Relaxed surfaces of YSb3Te6 (R3m)

Miller indices refer to the conventional cell with roughly a = 4.3 Å, c = 61.1 Å. A slab's termination, or an adsorbate's site, needn't be the most stable one. Unless it was free, the lattice is the bulk crystal's, which may come from another functional.

A (0001) slab (3 Sb, 6 Te and 1 Y atoms), relaxed in r2SCAN+rVV10 with the first 4 atoms held:
10
Lattice="4.303 0 0 -2.1515 3.7265 0 0 0 33.0347" pbc="T T F"
Sb 0 0 13.303
Te 0 2.484 14.97
Te 2.151 1.242 18.044
Y 0 0 19.691
Te 0 0 7.67
Sb 0 2.484 9.356
Te 2.151 1.242 11.324
Te 0 2.484 21.684
Sb 2.151 1.242 23.725
Te 0 0 25.364

A (11-20) slab (15 Sb, 30 Te and 5 Y atoms), relaxed in r2SCAN+rVV10 with the first 10 atoms held:
50
Lattice="7.453 0 0 2.4843 20.6431 0 0 0 23.906" pbc="T T F"
Te 7.453 0.057 11.953
Y 2.484 1.705 11.953
Te 4.969 3.67 11.953
Sb 7.453 5.754 11.953
Te 2.484 7.398 11.953
Te 4.969 10.307 11.953
Sb 7.453 12.015 11.953
Te 2.484 13.942 11.953
Sb 4.969 15.96 11.953
Te 7.453 17.627 11.953
Te 7.47 0.417 7.265
Te 4.884 10.418 7.636
Te 4.804 3.648 7.658
Te 2.513 7.334 7.719
Te 2.438 13.937 7.716
Te 7.553 17.518 7.7
Y 2.521 1.701 7.838
Sb 7.277 11.976 7.814
Sb 5.208 16.069 7.817
Sb 7.712 5.779 7.869
Y 6.205 1.663 9.631
Sb 3.617 12.042 9.63
Sb 3.793 5.633 9.702
Te 6.169 13.974 9.674
Sb 8.814 15.848 9.714
Te 1.18 3.69 9.776
Te 6.204 7.336 9.801
Te 8.582 10.358 9.789
Te 3.756 17.609 9.789
Te 6.188 20.634 9.851
Te 1.18 3.69 14.13
Te 6.204 7.336 14.105
Te 8.582 10.358 14.117
Te 3.756 17.609 14.117
Te 6.188 20.634 14.055
Sb 3.793 5.633 14.204
Te 6.169 13.974 14.232
Sb 8.814 15.848 14.192
Y 6.205 1.663 14.275
Sb 3.617 12.042 14.276
Sb 7.712 5.779 16.037
Y 2.521 1.701 16.068
Sb 7.277 11.976 16.092
Sb 5.208 16.069 16.089
Te 4.804 3.648 16.248
Te 2.513 7.334 16.187
Te 2.438 13.937 16.19
Te 7.553 17.518 16.206
Te 4.884 10.418 16.27
Te 7.47 0.417 16.641

A (0001) slab (3 Sb, 6 Te and 1 Y atoms), relaxed in r2SCAN+rVV10 with the first 4 atoms held:
10
Lattice="4.303 0 0 -2.1515 3.7265 0 0 0 32.8697" pbc="T T F"
Sb 0 0 13.347
Te 0 2.484 14.991
Te 2.151 1.242 17.899
Sb 0 0 19.608
Te 0 0 7.683
Y 0 2.484 9.291
Te 2.151 1.242 11.314
Te 0 2.484 21.562
Sb 2.151 1.242 23.541
Te 0 0 25.214

A (1 0 -1 10) slab (12 Sb, 24 Te and 4 Y atoms), relaxed in r2SCAN+rVV10 with the first 20 atoms held:
40
Lattice="4.303 0 0 0 24.0923 0 0 0 25.3993" pbc="T T F"
Te 2.151 1.971 10.843
Te 0 13.955 10.88
Y 0 4.022 11.058
Te 2.151 6.346 11.109
Sb 0 8.773 11.099
Sb 2.151 16.059 11.064
Te 0 18.351 11.134
Sb 2.151 20.72 11.159
Te 2.151 10.822 11.315
Te 0 22.789 11.363
Te 0 3.892 14.036
Te 2.151 15.876 14.073
Y 2.151 5.944 14.251
Te 0 8.268 14.302
Sb 2.151 10.694 14.292
Sb 0 17.98 14.257
Te 2.151 20.272 14.327
Sb 0 22.641 14.352
Te 0 12.744 14.508
Te 2.151 0.618 14.556
Te 0 0.132 7.246
Te 2.151 11.978 7.683
Y 2.151 1.954 7.878
Te 0 4.379 7.92
Sb 0 13.888 7.995
Te 2.151 16.405 7.976
Sb 2.151 6.668 8.239
Te 0 8.788 8.229
Sb 0 18.574 8.255
Te 2.151 20.797 8.341
Te 0 17.858 17.082
Sb 2.151 20.136 17.203
Te 2.151 5.947 17.264
Y 0 8.053 17.276
Sb 0 12.893 17.43
Sb 2.151 0.693 17.454
Te 2.151 10.202 17.467
Te 0 22.211 17.47
Te 2.151 14.784 17.592
Te 0 2.554 17.755

A (10-17) slab (12 Sb, 24 Te and 4 Y atoms), relaxed in r2SCAN+rVV10 with the first 16 atoms held:
40
Lattice="4.303 0 0 -2.1515 22.3997 0 0 0 29.0213" pbc="T T F"
Te 0 11.885 11.963
Sb 2.151 14.226 12.324
Te 0 16.245 12.822
Te 2.151 19.559 12.773
Y 0 21.56 13.279
Te 0 1.453 13.661
Sb 2.151 3.856 13.996
Te 0 5.854 14.503
Te 2.151 9.016 14.519
Sb 0 11.073 15
Te 2.151 13.331 15.397
Sb 0 15.672 15.759
Te 0 21.006 16.208
Te 2.151 17.691 16.256
Y 0 0.607 16.713
Te 2.151 2.9 17.095
Te 2.153 5.937 7.711
Sb 0.001 7.786 8.206
Te 2.152 10.369 8.535
Te 0 18.251 8.962
Sb 0.001 12.519 9.159
Te 2.151 14.696 9.538
Y 2.152 19.969 9.839
Te -0.001 22.359 10.218
Sb -0.001 2.184 10.872
Te 0.002 7.512 11.067
Te 2.149 4.279 11.165
Sb 2.153 9.578 11.423
Sb 0.001 5.31 17.638
Te 0.002 10.514 17.763
Te 2.15 7.333 17.953
Sb 2.152 12.776 18.225
Te 0 14.777 18.793
Sb 2.152 17.347 19.135
Te 0.001 0.221 19.724
Te 0 19.137 19.72
Y 2.153 2.291 19.997
Te 0.001 4.427 20.581
Sb 2.152 7.166 20.86
Te 0.001 8.996 21.285
